Relaxed surfaces of K5F6ZrNbO5Mn (P4)

Miller indices refer to the conventional cell with roughly a = 5.7 Å, c = 17.9 Å. A slab's termination, or an adsorbate's site, needn't be the most stable one. Unless it was free, the lattice is the bulk crystal's, which may come from another functional.

A (001) slab (12 F, 10 K, 2 Mn, 2 Nb, 10 O and 2 Zr atoms), relaxed in r2SCAN+rVV10+U with the first 16 atoms held:
38
Lattice="5.6956 0 0 0 5.6956 0 0 0 30.7998" pbc="T T F"
Nb 0 0 13.916
Zr 2.848 2.848 13.992
O 1.38 1.387 14.114
O 4.309 1.38 14.114
O 1.387 4.316 14.114
O 4.316 4.309 14.114
F 0 0 16.124
K 2.848 0 16.108
K 0 2.848 16.108
F 2.848 2.848 16.155
Mn 0 0 18.294
F 1.724 1.126 18.282
F 4.569 1.724 18.282
Mn 2.848 2.848 18.336
F 1.126 3.972 18.282
F 3.972 4.569 18.282
F 0 0 7.791
F 2.848 2.848 7.846
K 2.848 0 7.923
K 0 2.848 7.923
O 1.463 1.463 9.823
O 4.232 1.463 9.823
O 1.463 4.232 9.823
O 4.232 4.232 9.823
Zr 0 0 9.934
Nb 2.848 2.848 10.008
O 2.848 2.848 11.921
O 0 0 12.013
K 2.848 0 11.981
K 0 2.848 11.981
F 0 0 20.444
K 2.848 0 20.364
K 0 2.848 20.364
F 2.848 2.848 20.468
F 2.848 0 22.948
F 0 2.848 22.948
K 0 0 22.982
K 2.848 2.848 23.002

A (001) slab (12 F, 10 K, 2 Mn, 2 Nb, 10 O and 2 Zr atoms), relaxed in r2SCAN+rVV10+U with the first 20 atoms held:
38
Lattice="5.6956 0 0 0 5.6956 0 0 0 30.8005" pbc="T T F"
O 1.464 1.464 12.377
O 4.232 1.464 12.377
O 1.464 4.232 12.377
O 4.232 4.232 12.377
Zr 0 0 12.495
Nb 2.848 2.848 12.568
K 2.848 0 14.531
K 0 2.848 14.531
O 2.848 2.848 14.477
O 0 0 14.567
Nb 0 0 16.473
Zr 2.848 2.848 16.548
O 1.38 1.387 16.67
O 4.309 1.38 16.67
O 1.387 4.316 16.67
O 4.316 4.309 16.67
F 0 0 18.681
K 2.848 0 18.664
K 0 2.848 18.664
F 2.848 2.848 18.711
K 0 0 7.784
F 2.848 0 7.842
F 0 2.848 7.842
K 2.848 2.848 7.832
F 0 0 10.332
K 2.848 0 10.45
K 0 2.848 10.45
F 2.848 2.848 10.377
F 1.735 1.116 20.838
F 4.58 1.735 20.838
F 1.116 3.961 20.838
F 3.961 4.58 20.838
Mn 0 0 20.854
Mn 2.848 2.848 20.895
K 2.848 0 22.901
K 0 2.848 22.901
F 0 0 22.978
F 2.848 2.848 23.007
